Relaxed structures: Cu(111) on WO3(010) (monoclinic tungsten trioxide structure)

The metal film is strained to fit the substrate, and the learned potential PET-MAD placed it. DFT then relaxed the substrate's upper half and the film's two nearest planes, with the rest of the film rigid.

The substrate's slab alone (96 O and 32 W atoms), relaxed in r2SCAN+rVV10:
128
Lattice="-10.4016 0 0 -0.4908 -10.6573 0 0 0 34.2657" pbc="T T F"
O -8.377 -10.39 5.506
O -5.122 -7.87 5.5
O -2.93 -5.062 5.506
O -10.078 -2.541 5.5
W -8.098 -10.426 7.167
W -5.316 -7.783 7.171
O -1.437 -6.628 7.172
O -6.818 -6.534 7.168
W -2.652 -5.098 7.167
W -10.271 -2.454 7.171
O -6.393 -1.299 7.172
O -1.372 -1.205 7.168
O -6.759 -9.203 7.33
O -1.313 -3.875 7.33
O -1.656 -9.302 7.449
O -6.612 -3.973 7.449
O -4.166 -9.261 7.634
O -4.087 -6.492 7.599
O -9.122 -3.933 7.634
O -9.043 -1.163 7.599
O -9.434 -9.123 7.674
O -3.988 -3.794 7.674
W -0.505 -8.024 7.947
W -5.461 -2.696 7.947
O -9.386 -6.577 7.955
W -8.034 -5.403 7.977
O -3.939 -1.248 7.955
W -2.587 -0.074 7.977
O -7.841 -10.633 9.489
O -5.745 -7.77 9.48
O -2.395 -5.304 9.489
O -0.299 -2.441 9.48
O -0.814 -7.94 9.642
O -7.598 -5.347 9.649
O -5.77 -2.612 9.642
O -2.152 -0.018 9.649
W -8.059 -10.465 11.204
O -9.368 -9.124 11.185
O -4.125 -9.114 11.218
W -5.416 -7.758 11.188
W -2.613 -5.136 11.204
O -9.081 -3.785 11.218
O -3.922 -3.795 11.185
W -10.371 -2.43 11.188
O -9.55 -6.483 11.272
O -4.259 -6.399 11.279
O -4.104 -1.154 11.272
O -9.214 -1.071 11.279
O -6.713 -9.351 11.624
O -1.267 -4.022 11.624
W -8.206 -5.394 11.748
W -2.76 -0.066 11.748
O -1.587 -9.434 11.836
W -0.435 -8.072 11.793
O -6.894 -6.754 11.801
O -1.736 -6.699 11.801
O -6.543 -4.106 11.836
W -5.391 -2.744 11.793
O -6.691 -1.37 11.801
O -1.448 -1.425 11.801
O -3.487 -10.547 13.436
O -10.335 -7.936 13.429
O -8.443 -5.219 13.436
O -4.888 -2.607 13.429
O -8.688 -10.547 13.567
O -5.134 -7.936 13.574
O -3.242 -5.219 13.567
O -10.089 -2.607 13.574
O -6.788 -9.435 15.168
W -5.636 -8.073 15.209
O -1.694 -6.754 15.2
O -6.937 -6.699 15.201
O -1.342 -4.106 15.168
W -0.19 -2.744 15.209
O -6.649 -1.425 15.2
O -1.491 -1.371 15.201
W -3.005 -5.395 15.254
W -7.961 -0.066 15.254
O -1.512 -9.351 15.377
O -6.468 -4.022 15.377
O -4.349 -6.483 15.731
O -9.46 -6.4 15.726
O -9.305 -1.155 15.731
O -4.014 -1.071 15.726
W -2.858 -10.465 15.798
O -9.326 -9.114 15.785
O -4.167 -9.124 15.818
W -10.617 -7.759 15.814
W -7.814 -5.136 15.798
O -9.123 -3.795 15.818
O -3.88 -3.786 15.785
W -5.171 -2.43 15.814
O -6.017 -7.942 17.361
O -2.397 -5.348 17.354
O -0.57 -2.613 17.361
O -7.353 -0.02 17.354
O -2.638 -10.632 17.512
O -0.548 -7.772 17.522
O -7.593 -5.303 17.512
O -5.504 -2.443 17.522
O -4.184 -6.581 19.048
W -2.834 -5.405 19.026
O -9.139 -1.252 19.048
W -7.789 -0.076 19.026
W -5.707 -8.026 19.055
W -0.261 -2.698 19.055
O -4.236 -9.127 19.326
O -9.191 -3.799 19.326
O -9.371 -9.265 19.367
O -9.288 -6.496 19.398
O -3.925 -3.936 19.367
O -3.841 -1.168 19.398
O -6.86 -9.301 19.555
O -1.414 -3.972 19.555
O -1.562 -9.204 19.678
O -6.517 -3.875 19.678
W -2.899 -10.429 19.835
W -10.518 -7.784 19.832
O -6.637 -6.628 19.831
O -1.617 -6.533 19.836
W -7.854 -5.1 19.835
W -5.072 -2.455 19.832
O -1.191 -1.299 19.831
O -6.572 -1.205 19.836
O -3.186 -10.397 21.495
O -10.317 -7.869 21.502
O -8.141 -5.068 21.495
O -4.871 -2.541 21.502

The strained film alone (80 Cu atoms), relaxed in r2SCAN+rVV10:
80
Lattice="-10.4016 0 0 -0.4908 -10.6573 0 0 0 34.2657" pbc="T T F"
Cu -10.213 -9.161 23.811
Cu -7.613 -9.161 23.811
Cu -5.012 -9.161 23.811
Cu -2.412 -9.161 23.811
Cu -9.075 -7.03 23.811
Cu -6.474 -7.03 23.811
Cu -3.874 -7.03 23.811
Cu -1.274 -7.03 23.811
Cu -10.537 -4.899 23.811
Cu -7.937 -4.899 23.811
Cu -5.336 -4.899 23.811
Cu -2.736 -4.899 23.811
Cu -9.399 -2.767 23.811
Cu -6.798 -2.767 23.811
Cu -4.198 -2.767 23.811
Cu -1.597 -2.767 23.811
Cu -8.26 -0.636 23.811
Cu -5.66 -0.636 23.811
Cu -3.06 -0.636 23.811
Cu -0.459 -0.636 23.811
Cu -10.032 -10.631 25.839
Cu -7.431 -10.631 25.839
Cu -4.831 -10.631 25.839
Cu -2.23 -10.631 25.839
Cu -8.893 -8.499 25.839
Cu -6.293 -8.499 25.839
Cu -3.693 -8.499 25.839
Cu -1.092 -8.499 25.839
Cu -10.355 -6.368 25.839
Cu -7.755 -6.368 25.839
Cu -5.155 -6.368 25.839
Cu -2.554 -6.368 25.839
Cu -9.217 -4.237 25.839
Cu -6.617 -4.237 25.839
Cu -4.016 -4.237 25.839
Cu -1.416 -4.237 25.839
Cu -8.079 -2.105 25.839
Cu -5.478 -2.105 25.839
Cu -2.878 -2.105 25.839
Cu -0.278 -2.105 25.839
Cu -8.714 -9.965 27.879
Cu -6.114 -9.965 27.879
Cu -3.513 -9.965 27.879
Cu -0.913 -9.965 27.879
Cu -10.176 -7.834 27.879
Cu -7.576 -7.834 27.879
Cu -4.975 -7.834 27.879
Cu -2.375 -7.834 27.879
Cu -9.038 -5.702 27.879
Cu -6.437 -5.702 27.879
Cu -3.837 -5.702 27.879
Cu -1.236 -5.702 27.879
Cu -10.5 -3.571 27.879
Cu -7.899 -3.571 27.879
Cu -5.299 -3.571 27.879
Cu -2.699 -3.571 27.879
Cu -9.361 -1.44 27.879
Cu -6.761 -1.44 27.879
Cu -4.161 -1.44 27.879
Cu -1.56 -1.44 27.879
Cu -10.068 -9.255 29.935
Cu -7.468 -9.255 29.935
Cu -4.867 -9.255 29.935
Cu -2.267 -9.255 29.935
Cu -8.93 -7.123 29.935
Cu -6.329 -7.123 29.935
Cu -3.729 -7.123 29.935
Cu -1.129 -7.123 29.935
Cu -10.392 -4.992 29.935
Cu -7.791 -4.992 29.935
Cu -5.191 -4.992 29.935
Cu -2.591 -4.992 29.935
Cu -9.253 -2.861 29.935
Cu -6.653 -2.861 29.935
Cu -4.053 -2.861 29.935
Cu -1.452 -2.861 29.935
Cu -8.115 -0.729 29.935
Cu -5.515 -0.729 29.935
Cu -2.914 -0.729 29.935
Cu -0.314 -0.729 29.935
